Relaxed surfaces of Pt3Sb2 (Ibam)

Miller indices refer to the conventional cell with roughly a = 6.5 Å, b = 11.0 Å, c = 5.3 Å. A slab's termination, or an adsorbate's site, needn't be the most stable one. Unless it was free, the lattice is the bulk crystal's, which may come from another functional.

A (001) slab (48 Pt and 32 Sb atoms), relaxed in r2SCAN with the first 36 atoms held:
80
Lattice="11.0094 0 0 0 13.0974 0 0 0 24.9924" pbc="T T F"
Pt 4.29 0.841 11.157
Sb 1.697 1.571 11.157
Sb 7.202 1.703 11.157
Pt 9.795 2.433 11.157
Pt 1.215 4.116 11.157
Sb 3.807 4.845 11.157
Sb 9.312 4.978 11.157
Pt 6.719 5.707 11.157
Pt 4.29 7.39 11.157
Sb 1.697 8.12 11.157
Sb 7.202 8.252 11.157
Pt 9.795 8.982 11.157
Pt 1.215 10.664 11.157
Sb 3.807 11.394 11.157
Sb 9.312 11.526 11.157
Pt 6.719 12.256 11.157
Pt 0 0 12.496
Pt 5.505 3.274 12.496
Pt 0 6.549 12.496
Pt 5.505 9.823 12.496
Pt 6.719 0.841 13.835
Sb 9.312 1.571 13.835
Sb 3.807 1.703 13.835
Pt 1.215 2.433 13.835
Pt 9.795 4.116 13.835
Sb 7.202 4.845 13.835
Sb 1.697 4.978 13.835
Pt 4.29 5.707 13.835
Pt 6.719 7.39 13.835
Sb 9.312 8.12 13.835
Sb 3.807 8.252 13.835
Pt 1.215 8.982 13.835
Pt 9.795 10.664 13.835
Sb 7.202 11.394 13.835
Sb 1.697 11.526 13.835
Pt 4.29 12.256 13.835
Pt 6.346 10.279 7.454
Sb 2.81 11.124 7.536
Sb 8.314 11.797 7.536
Pt 0.842 12.642 7.454
Pt 1.418 2.007 8.427
Pt 6.922 7.817 8.427
Sb 4.06 1.54 8.488
Sb 9.525 1.955 8.532
Pt 9.654 4.54 8.511
Sb 1.541 4.658 8.509
Sb 7.046 5.165 8.509
Pt 4.15 5.283 8.511
Sb 4.02 7.868 8.532
Sb 9.565 8.283 8.488
Pt 7.173 0.755 8.62
Pt 1.669 9.068 8.62
Pt 10.415 10.734 8.762
Pt 4.91 12.187 8.762
Pt 5.593 3.243 9.705
Pt 0.088 6.58 9.705
Pt 10.974 0.067 9.82
Pt 5.469 9.756 9.82
Pt 5.541 3.207 15.173
Pt 0.036 6.616 15.173
Pt 10.922 0.032 15.288
Pt 5.417 9.792 15.288
Pt 0.595 4.185 16.23
Pt 6.099 5.638 16.23
Pt 9.341 2.52 16.372
Pt 3.836 7.303 16.372
Sb 6.989 1.319 16.46
Sb 1.445 1.734 16.504
Sb 6.949 8.089 16.504
Sb 1.485 8.504 16.46
Pt 1.355 11.089 16.482
Sb 9.469 11.207 16.484
Sb 3.964 11.714 16.484
Pt 6.86 11.831 16.482
Pt 4.087 1.268 16.565
Pt 9.592 8.555 16.565
Pt 4.663 3.73 17.538
Sb 8.2 4.575 17.457
Sb 2.695 5.248 17.457
Pt 10.168 6.093 17.538

A (001) slab (48 Pt and 32 Sb atoms), relaxed in r2SCAN with the first 42 atoms held:
80
Lattice="11.0094 0 0 0 13.0974 0 0 0 24.9924" pbc="T T F"
Pt 6.346 10.279 6.204
Pt 0.842 12.642 6.204
Sb 2.81 11.124 6.286
Sb 8.314 11.797 6.286
Sb 4.06 1.54 7.238
Pt 1.418 2.007 7.177
Pt 6.922 7.817 7.177
Sb 9.565 8.283 7.238
Sb 9.525 1.955 7.282
Pt 9.654 4.54 7.261
Sb 1.541 4.658 7.259
Sb 7.046 5.165 7.259
Pt 4.15 5.283 7.261
Sb 4.02 7.868 7.282
Pt 7.173 0.755 7.37
Pt 1.669 9.068 7.37
Pt 10.415 10.734 7.512
Pt 4.91 12.187 7.512
Pt 5.593 3.243 8.455
Pt 0.088 6.58 8.455
Pt 10.974 0.067 8.57
Pt 5.469 9.756 8.57
Pt 4.29 0.841 9.907
Sb 1.697 1.571 9.907
Sb 7.202 1.703 9.907
Pt 9.795 2.433 9.907
Pt 1.215 4.116 9.907
Sb 3.807 4.845 9.907
Sb 9.312 4.978 9.907
Pt 6.719 5.707 9.907
Pt 4.29 7.39 9.907
Sb 1.697 8.12 9.907
Sb 7.202 8.252 9.907
Pt 9.795 8.982 9.907
Pt 1.215 10.664 9.907
Sb 3.807 11.394 9.907
Sb 9.312 11.526 9.907
Pt 6.719 12.256 9.907
Pt 0 0 11.246
Pt 5.505 3.274 11.246
Pt 0 6.549 11.246
Pt 5.505 9.823 11.246
Pt 6.67 0.814 12.528
Pt 9.862 4.095 12.524
Pt 4.357 5.728 12.524
Pt 1.165 9.009 12.528
Sb 9.249 1.558 12.649
Sb 3.773 1.694 12.577
Pt 1.226 2.477 12.552
Sb 7.293 4.79 12.624
Sb 1.788 5.033 12.624
Pt 6.731 7.346 12.552
Sb 9.277 8.129 12.577
Sb 3.744 8.265 12.649
Pt 9.751 10.672 12.576
Sb 7.16 11.372 12.628
Sb 1.655 11.549 12.628
Pt 4.246 12.248 12.576
Pt 5.56 3.173 13.914
Pt 0.055 6.65 13.914
Pt 10.877 0.024 14.042
Pt 5.372 9.799 14.042
Pt 0.563 4.207 14.945
Pt 6.068 5.616 14.945
Sb 6.966 1.282 15.19
Sb 1.391 1.754 15.225
Pt 9.324 2.496 15.159
Pt 3.819 7.327 15.159
Sb 6.895 8.069 15.225
Sb 1.461 8.541 15.19
Sb 9.455 11.182 15.244
Sb 3.95 11.739 15.244
Pt 4.026 1.298 15.299
Pt 9.53 8.526 15.299
Pt 1.336 11.125 15.274
Pt 6.841 11.796 15.274
Sb 8.152 4.556 16.221
Sb 2.648 5.267 16.221
Pt 4.614 3.744 16.253
Pt 10.118 6.079 16.253

A (001) slab with O added as an adsorbate (1 O, 48 Pt and 32 Sb atoms), relaxed in r2SCAN with the first 42 atoms held:
81
Lattice="11.0094 0 0 0 13.0974 0 0 0 24.9924" pbc="T T F"
Pt 6.346 10.279 6.204
Pt 0.842 12.642 6.204
Sb 2.81 11.124 6.286
Sb 8.314 11.797 6.286
Sb 4.06 1.54 7.238
Pt 1.418 2.007 7.177
Pt 6.922 7.817 7.177
Sb 9.565 8.283 7.238
Sb 9.525 1.955 7.282
Pt 9.654 4.54 7.261
Sb 1.541 4.658 7.259
Sb 7.046 5.165 7.259
Pt 4.15 5.283 7.261
Sb 4.02 7.868 7.282
Pt 7.173 0.755 7.37
Pt 1.669 9.068 7.37
Pt 10.415 10.734 7.512
Pt 4.91 12.187 7.512
Pt 5.593 3.243 8.455
Pt 0.088 6.58 8.455
Pt 10.974 0.067 8.57
Pt 5.469 9.756 8.57
Pt 4.29 0.841 9.907
Sb 1.697 1.571 9.907
Sb 7.202 1.703 9.907
Pt 9.795 2.433 9.907
Pt 1.215 4.116 9.907
Sb 3.807 4.845 9.907
Sb 9.312 4.978 9.907
Pt 6.719 5.707 9.907
Pt 4.29 7.39 9.907
Sb 1.697 8.12 9.907
Sb 7.202 8.252 9.907
Pt 9.795 8.982 9.907
Pt 1.215 10.664 9.907
Sb 3.807 11.394 9.907
Sb 9.312 11.526 9.907
Pt 6.719 12.256 9.907
Pt 0 0 11.246
Pt 5.505 3.274 11.246
Pt 0 6.549 11.246
Pt 5.505 9.823 11.246
Pt 1.163 9.096 12.325
Pt 9.855 4.004 12.382
Pt 6.697 0.748 12.49
Pt 1.203 2.491 12.53
Pt 4.383 5.815 12.497
Pt 6.749 7.291 12.492
Pt 9.762 10.596 12.542
Pt 4.285 12.305 12.502
Sb 3.768 1.738 12.604
Sb 7.321 4.718 12.638
Sb 1.804 5.073 12.641
Sb 9.321 8.028 12.625
Sb 7.205 11.318 12.635
Sb 1.706 11.595 12.64
Sb 9.235 1.49 12.663
Sb 3.704 8.353 12.706
Pt 5.759 2.952 13.978
Pt 0.574 7.1 14.002
Pt 5.377 9.873 14.033
Pt 10.897 13.061 14.015
Pt 3.557 4.23 14.739
Pt 0.359 4.259 14.746
Pt 6.268 5.485 14.933
Pt 3.446 6.922 15.029
Pt 9.406 2.354 15.205
Sb 6.838 8.023 15.151
Pt 9.418 8.475 15.194
Sb 9.537 11.123 15.23
Sb 3.998 11.951 15.157
Sb 7.091 1.207 15.307
Pt 3.79 1.549 15.277
Sb 1.203 1.807 15.264
Pt 1.375 11.126 15.285
Pt 6.895 11.754 15.302
Sb 1.712 8.665 15.84
Sb 8.579 4.686 16.048
Pt 10.563 6.303 16.357
Sb 2.085 5.242 16.6
O 0.475 7.953 17.186

A (001) slab with O added as an adsorbate (1 O, 48 Pt and 32 Sb atoms), relaxed in r2SCAN with the first 42 atoms held:
81
Lattice="11.0094 0 0 0 13.0974 0 0 0 24.9924" pbc="T T F"
Pt 6.346 10.279 6.204
Pt 0.842 12.642 6.204
Sb 2.81 11.124 6.286
Sb 8.314 11.797 6.286
Sb 4.06 1.54 7.238
Pt 1.418 2.007 7.177
Pt 6.922 7.817 7.177
Sb 9.565 8.283 7.238
Sb 9.525 1.955 7.282
Pt 9.654 4.54 7.261
Sb 1.541 4.658 7.259
Sb 7.046 5.165 7.259
Pt 4.15 5.283 7.261
Sb 4.02 7.868 7.282
Pt 7.173 0.755 7.37
Pt 1.669 9.068 7.37
Pt 10.415 10.734 7.512
Pt 4.91 12.187 7.512
Pt 5.593 3.243 8.455
Pt 0.088 6.58 8.455
Pt 10.974 0.067 8.57
Pt 5.469 9.756 8.57
Pt 4.29 0.841 9.907
Sb 1.697 1.571 9.907
Sb 7.202 1.703 9.907
Pt 9.795 2.433 9.907
Pt 1.215 4.116 9.907
Sb 3.807 4.845 9.907
Sb 9.312 4.978 9.907
Pt 6.719 5.707 9.907
Pt 4.29 7.39 9.907
Sb 1.697 8.12 9.907
Sb 7.202 8.252 9.907
Pt 9.795 8.982 9.907
Pt 1.215 10.664 9.907
Sb 3.807 11.394 9.907
Sb 9.312 11.526 9.907
Pt 6.719 12.256 9.907
Pt 0 0 11.246
Pt 5.505 3.274 11.246
Pt 0 6.549 11.246
Pt 5.505 9.823 11.246
Pt 1.224 9.099 12.319
Pt 1.181 2.551 12.443
Pt 4.42 5.746 12.433
Pt 6.684 0.892 12.508
Sb 3.72 1.77 12.529
Pt 9.798 4.033 12.453
Pt 6.771 7.394 12.504
Sb 7.192 11.41 12.486
Sb 1.702 11.639 12.537
Sb 9.35 8.075 12.567
Pt 4.258 12.307 12.6
Sb 9.254 1.502 12.712
Sb 7.254 4.796 12.659
Sb 1.769 5.126 12.678
Pt 9.743 10.683 12.67
Sb 3.709 8.274 12.836
Pt 5.221 3.435 14.012
Pt 0.607 7.171 14.01
Pt 5.355 9.931 13.99
Pt 10.779 12.972 14.114
Pt 3.33 6.449 14.741
Pt 0.306 4.25 14.784
Pt 6.181 5.767 14.905
Pt 1.131 10.517 14.868
Pt 6.406 12.289 14.891
Pt 3.991 1.058 15.098
Sb 1.362 1.772 15.05
Pt 9.135 2.67 15.145
Sb 6.99 8.235 15.098
Pt 9.571 8.987 15.055
Sb 6.738 1.716 15.189
Sb 3.615 11.546 15.229
Sb 8.946 11.517 15.295
Pt 3.027 3.817 15.461
Pt 10.237 6.373 16.172
Sb 8.194 4.82 16.251
Sb 0.925 8.407 16.382
O 2.526 6.948 16.589
Sb 1.488 5.196 17.057

A (001) slab with O added as an adsorbate (1 O, 48 Pt and 32 Sb atoms), relaxed in r2SCAN with the first 42 atoms held:
81
Lattice="11.0094 0 0 0 13.0974 0 0 0 24.9924" pbc="T T F"
Pt 6.346 10.279 6.204
Pt 0.842 12.642 6.204
Sb 2.81 11.124 6.286
Sb 8.314 11.797 6.286
Sb 4.06 1.54 7.238
Pt 1.418 2.007 7.177
Pt 6.922 7.817 7.177
Sb 9.565 8.283 7.238
Sb 9.525 1.955 7.282
Pt 9.654 4.54 7.261
Sb 1.541 4.658 7.259
Sb 7.046 5.165 7.259
Pt 4.15 5.283 7.261
Sb 4.02 7.868 7.282
Pt 7.173 0.755 7.37
Pt 1.669 9.068 7.37
Pt 10.415 10.734 7.512
Pt 4.91 12.187 7.512
Pt 5.593 3.243 8.455
Pt 0.088 6.58 8.455
Pt 10.974 0.067 8.57
Pt 5.469 9.756 8.57
Pt 4.29 0.841 9.907
Sb 1.697 1.571 9.907
Sb 7.202 1.703 9.907
Pt 9.795 2.433 9.907
Pt 1.215 4.116 9.907
Sb 3.807 4.845 9.907
Sb 9.312 4.978 9.907
Pt 6.719 5.707 9.907
Pt 4.29 7.39 9.907
Sb 1.697 8.12 9.907
Sb 7.202 8.252 9.907
Pt 9.795 8.982 9.907
Pt 1.215 10.664 9.907
Sb 3.807 11.394 9.907
Sb 9.312 11.526 9.907
Pt 6.719 12.256 9.907
Pt 0 0 11.246
Pt 5.505 3.274 11.246
Pt 0 6.549 11.246
Pt 5.505 9.823 11.246
Pt 6.622 0.709 12.49
Pt 1.202 2.454 12.533
Pt 9.811 3.906 12.467
Pt 4.303 5.757 12.505
Pt 6.691 7.334 12.507
Pt 1.221 8.894 12.502
Pt 9.827 10.583 12.523
Sb 1.684 11.475 12.491
Sb 3.762 1.747 12.588
Sb 9.254 8.055 12.574
Sb 7.246 11.308 12.61
Pt 4.202 12.278 12.572
Sb 7.263 4.757 12.726
Sb 1.726 4.992 12.707
Sb 3.807 8.265 12.651
Sb 9.209 1.397 12.863
Pt 10.652 6.2 13.915
Pt 5.61 3.076 13.965
Pt 5.39 9.844 14.03
Pt 10.921 12.844 14
Pt 8.37 3.042 14.911
Pt 5.739 5.728 14.899
Sb 1.338 7.893 15.042
Pt 1.246 10.507 14.975
Sb 1.305 1.624 15.125
Pt 10.953 3.832 15.147
Pt 2.932 5.779 15.068
Sb 6.691 0.926 15.196
Pt 3.968 1.119 15.245
Sb 6.965 8.012 15.162
Sb 3.692 11.561 15.173
Pt 9.613 8.411 15.254
Sb 9.616 11.033 15.349
Pt 7.086 11.474 15.309
Pt 8.519 5.717 15.407
Pt 4.251 3.704 16.186
Sb 6.798 4.13 16.732
Sb 1.399 4.866 16.997
O 2.757 3.518 17.462

A (001) slab (48 Pt and 32 Sb atoms), relaxed in r2SCAN with the first 42 atoms held:
80
Lattice="11.0094 0 0 0 13.0974 0 0 0 24.9924" pbc="T T F"
Pt 6.346 10.279 6.204
Pt 0.842 12.642 6.204
Sb 2.81 11.124 6.286
Sb 8.314 11.797 6.286
Sb 4.06 1.54 7.238
Pt 1.418 2.007 7.177
Pt 6.922 7.817 7.177
Sb 9.565 8.283 7.238
Sb 9.525 1.955 7.282
Pt 9.654 4.54 7.261
Sb 1.541 4.658 7.259
Sb 7.046 5.165 7.259
Pt 4.15 5.283 7.261
Sb 4.02 7.868 7.282
Pt 7.173 0.755 7.37
Pt 1.669 9.068 7.37
Pt 10.415 10.734 7.512
Pt 4.91 12.187 7.512
Pt 5.593 3.243 8.455
Pt 0.088 6.58 8.455
Pt 10.974 0.067 8.57
Pt 5.469 9.756 8.57
Pt 4.29 0.841 9.907
Sb 1.697 1.571 9.907
Sb 7.202 1.703 9.907
Pt 9.795 2.433 9.907
Pt 1.215 4.116 9.907
Sb 3.807 4.845 9.907
Sb 9.312 4.978 9.907
Pt 6.719 5.707 9.907
Pt 4.29 7.39 9.907
Sb 1.697 8.12 9.907
Sb 7.202 8.252 9.907
Pt 9.795 8.982 9.907
Pt 1.215 10.664 9.907
Sb 3.807 11.394 9.907
Sb 9.312 11.526 9.907
Pt 6.719 12.256 9.907
Pt 0 0 11.246
Pt 5.505 3.274 11.246
Pt 0 6.549 11.246
Pt 5.505 9.823 11.246
Pt 4.313 5.777 12.428
Pt 6.662 0.64 12.486
Pt 1.239 2.442 12.528
Pt 9.84 3.85 12.462
Pt 6.69 7.304 12.49
Pt 1.177 8.914 12.492
Pt 9.823 10.544 12.519
Sb 1.696 11.483 12.501
Sb 3.805 1.736 12.58
Sb 9.253 8.014 12.606
Sb 7.258 11.247 12.633
Pt 4.218 12.256 12.588
Sb 1.733 4.985 12.672
Sb 3.745 8.258 12.688
Sb 7.318 4.742 12.789
Sb 9.216 1.358 12.891
Pt 10.649 6.119 13.928
Pt 5.794 2.924 13.952
Pt 5.384 9.772 14.016
Pt 10.941 12.828 14.014
Pt 5.642 5.664 14.87
Pt 2.916 5.938 14.946
Pt 8.413 2.874 15.004
Pt 1.286 10.515 14.995
Sb 1.378 1.631 15.108
Sb 1.224 7.914 15.054
Sb 6.728 0.753 15.244
Pt 4.007 1 15.191
Pt 10.943 3.794 15.204
Sb 6.866 7.925 15.187
Sb 3.74 11.465 15.197
Pt 8.428 5.549 15.308
Pt 9.487 8.26 15.303
Sb 9.66 10.91 15.29
Pt 7.133 11.305 15.339
Pt 4.004 3.613 15.877
Sb 6.566 3.972 16.633
Sb 1.8 4.556 16.853
